Relaxed surfaces of AcLi2Cu9 (R-3m)

Miller indices refer to the conventional cell with roughly a = 5.1 Å, c = 23.9 Å. A slab's termination, or an adsorbate's site, needn't be the most stable one. Unless it was free, the lattice is the bulk crystal's, which may come from another functional.

A (0001) slab (2 Ac, 18 Cu and 4 Li atoms), relaxed in r2SCAN with the first 12 atoms held:
24
Lattice="5.1009 0 0 -2.5504 4.4175 0 0 0 30.1497" pbc="T T F"
Li 0 0 6.692
Cu 2.55 1.473 7.063
Li 0 2.945 7.499
Cu 1.263 0.729 8.922
Cu 3.838 0.729 8.922
Cu 2.55 2.96 8.922
Cu 0 0 10.978
Cu 2.55 1.473 11.018
Ac 0 2.945 10.998
Cu 1.281 0.74 13.051
Cu 3.82 0.74 13.051
Cu 2.55 2.938 13.051
Li 0 2.945 14.6
Cu 0 0 14.971
Li 2.55 1.473 15.348
Cu 0 1.48 16.892
Cu -1.269 3.678 16.892
Cu 1.269 3.678 16.892
Cu 0 0 18.942
Ac 2.55 1.473 18.941
Cu 0 2.945 18.925
Cu 0 1.473 20.923
Cu -1.275 3.681 20.923
Cu 1.275 3.681 20.923

A (0001) slab (2 Ac, 18 Cu and 4 Li atoms), relaxed in r2SCAN with the first 12 atoms held:
24
Lattice="5.1009 0 0 -2.5504 4.4175 0 0 0 30.1497" pbc="T T F"
Cu 0 1.473 6.726
Cu -1.275 3.681 6.726
Cu 1.275 3.681 6.726
Cu 0 0 8.707
Ac 2.55 1.473 8.706
Cu 0 2.945 8.723
Cu 0 1.479 10.757
Cu -1.269 3.678 10.757
Cu 1.269 3.678 10.757
Li 2.55 1.473 12.304
Cu 0 0 12.678
Li 0 2.945 13.051
Cu 1.283 0.741 14.598
Cu 3.818 0.741 14.598
Cu 2.55 2.936 14.598
Ac 0 2.945 16.602
Cu 0 0 16.689
Cu 2.55 1.473 16.664
Cu 1.261 0.728 18.735
Cu 3.84 0.728 18.735
Cu 2.55 2.962 18.735
Li 0 2.945 20.127
Cu 2.55 1.473 20.592
Li 0 0 20.965

A (0001) slab with S added as an adsorbate (6 Ac, 54 Cu, 12 Li and 1 S atoms), relaxed in r2SCAN with the first 36 atoms held:
73
Lattice="0 8.835 0 -7.6513 4.4175 0 0 0 30.1497" pbc="T T F"
Cu 0 1.473 6.726
Cu -6.376 3.681 6.726
Cu -3.826 3.681 6.726
Cu -1.275 3.681 6.726
Cu -2.55 5.89 6.726
Cu -6.376 8.099 6.726
Cu -3.826 8.099 6.726
Cu -1.275 8.099 6.726
Cu -5.101 10.308 6.726
Cu 0 0 8.707
Ac -2.55 1.473 8.706
Cu -5.101 2.945 8.723
Cu 0 2.945 8.723
Cu -2.55 4.418 8.707
Ac -5.101 5.89 8.706
Ac 0 5.89 8.706
Cu -2.55 7.363 8.723
Cu -5.101 8.835 8.707
Cu 0 1.479 10.757
Cu -6.37 3.678 10.757
Cu -3.832 3.678 10.757
Cu -1.269 3.678 10.757
Cu -2.55 5.897 10.757
Cu -6.382 8.095 10.757
Cu -3.82 8.095 10.757
Cu -1.281 8.095 10.757
Cu -5.101 10.314 10.757
Li -2.55 1.473 12.304
Li -5.101 5.89 12.304
Li 0 5.89 12.304
Cu 0 0 12.678
Cu -2.55 4.418 12.678
Cu -5.101 8.835 12.678
Li -5.101 2.945 13.051
Li 0 2.945 13.051
Li -2.55 7.363 13.051
Cu -2.55 2.935 14.601
Cu -6.37 5.157 14.592
Cu -3.828 5.16 14.6
Cu -1.268 5.157 14.609
Cu -0.006 7.35 14.605
Cu -5.096 7.357 14.6
Cu -6.385 9.577 14.601
Cu -3.82 9.576 14.609
Cu -1.289 9.573 14.605
Ac -0.004 2.936 16.595
Cu -5.113 5.883 16.646
Ac -2.539 7.369 16.633
Ac -5.111 11.781 16.595
Cu -2.565 1.488 16.68
Cu -7.643 4.422 16.684
Cu -2.548 4.413 16.695
Cu -5.104 8.839 16.695
Cu -7.645 10.288 16.68
Cu -6.423 5.127 18.745
Cu -3.87 5.1 18.683
Cu -5.17 7.351 18.683
Cu -0.031 7.363 18.734
Cu -1.29 9.544 18.734
Cu -2.571 2.98 18.765
Cu -1.301 5.137 18.752
Cu -6.356 9.536 18.765
Cu -3.853 9.557 18.752
Li -0.055 2.975 20.154
Li -5.103 11.718 20.154
Li -2.512 7.385 20.279
Cu -2.53 1.498 20.597
Cu -5.144 5.865 20.596
Cu -7.619 10.312 20.597
Li -7.645 4.421 20.96
Li -2.661 4.734 21.197
Li -4.882 8.582 21.197
S -3.804 6.639 22.08

A (0001) slab (6 Ac, 54 Cu and 12 Li atoms), relaxed in r2SCAN with the first 36 atoms held:
72
Lattice="0 8.835 0 -7.6513 4.4175 0 0 0 30.1497" pbc="T T F"
Cu 0 1.473 6.726
Cu -6.376 3.681 6.726
Cu -3.826 3.681 6.726
Cu -1.275 3.681 6.726
Cu -2.55 5.89 6.726
Cu -6.376 8.099 6.726
Cu -3.826 8.099 6.726
Cu -1.275 8.099 6.726
Cu -5.101 10.308 6.726
Cu 0 0 8.707
Ac -2.55 1.473 8.706
Cu -5.101 2.945 8.723
Cu 0 2.945 8.723
Cu -2.55 4.418 8.707
Ac -5.101 5.89 8.706
Ac 0 5.89 8.706
Cu -2.55 7.363 8.723
Cu -5.101 8.835 8.707
Cu 0 1.479 10.757
Cu -6.37 3.678 10.757
Cu -3.832 3.678 10.757
Cu -1.269 3.678 10.757
Cu -2.55 5.897 10.757
Cu -6.382 8.095 10.757
Cu -3.82 8.095 10.757
Cu -1.281 8.095 10.757
Cu -5.101 10.314 10.757
Li -2.55 1.473 12.304
Li -5.101 5.89 12.304
Li 0 5.89 12.304
Cu 0 0 12.678
Cu -2.55 4.418 12.678
Cu -5.101 8.835 12.678
Li -5.101 2.945 13.051
Li 0 2.945 13.051
Li -2.55 7.363 13.051
Cu -2.552 2.935 14.607
Cu -6.37 5.157 14.607
Cu -3.835 5.157 14.607
Cu -1.269 5.157 14.607
Cu -5.103 7.353 14.607
Cu -0.002 7.353 14.607
Cu -6.385 9.575 14.607
Cu -3.819 9.575 14.607
Cu -1.285 9.575 14.607
Ac -0.003 2.943 16.622
Ac -2.553 7.361 16.622
Ac -5.104 11.779 16.622
Cu -2.553 4.415 16.69
Cu -5.104 5.888 16.676
Cu -0.002 5.888 16.678
Cu -5.104 8.834 16.69
Cu -0.003 8.833 16.69
Cu -2.553 10.307 16.678
Cu -2.554 2.962 18.747
Cu -6.394 5.143 18.744
Cu -3.816 5.143 18.742
Cu -1.293 5.145 18.746
Cu -5.105 7.376 18.742
Cu -0.003 7.378 18.744
Cu -6.363 9.559 18.747
Cu -3.843 9.56 18.746
Cu -1.264 9.561 18.744
Li -2.544 7.366 20.149
Li -0.009 2.949 20.156
Li -5.102 11.771 20.156
Cu -2.551 1.472 20.605
Cu -5.103 5.889 20.602
Cu 0 5.889 20.605
Li -7.649 4.419 20.986
Li -2.564 4.434 20.991
Li -5.094 8.815 20.991
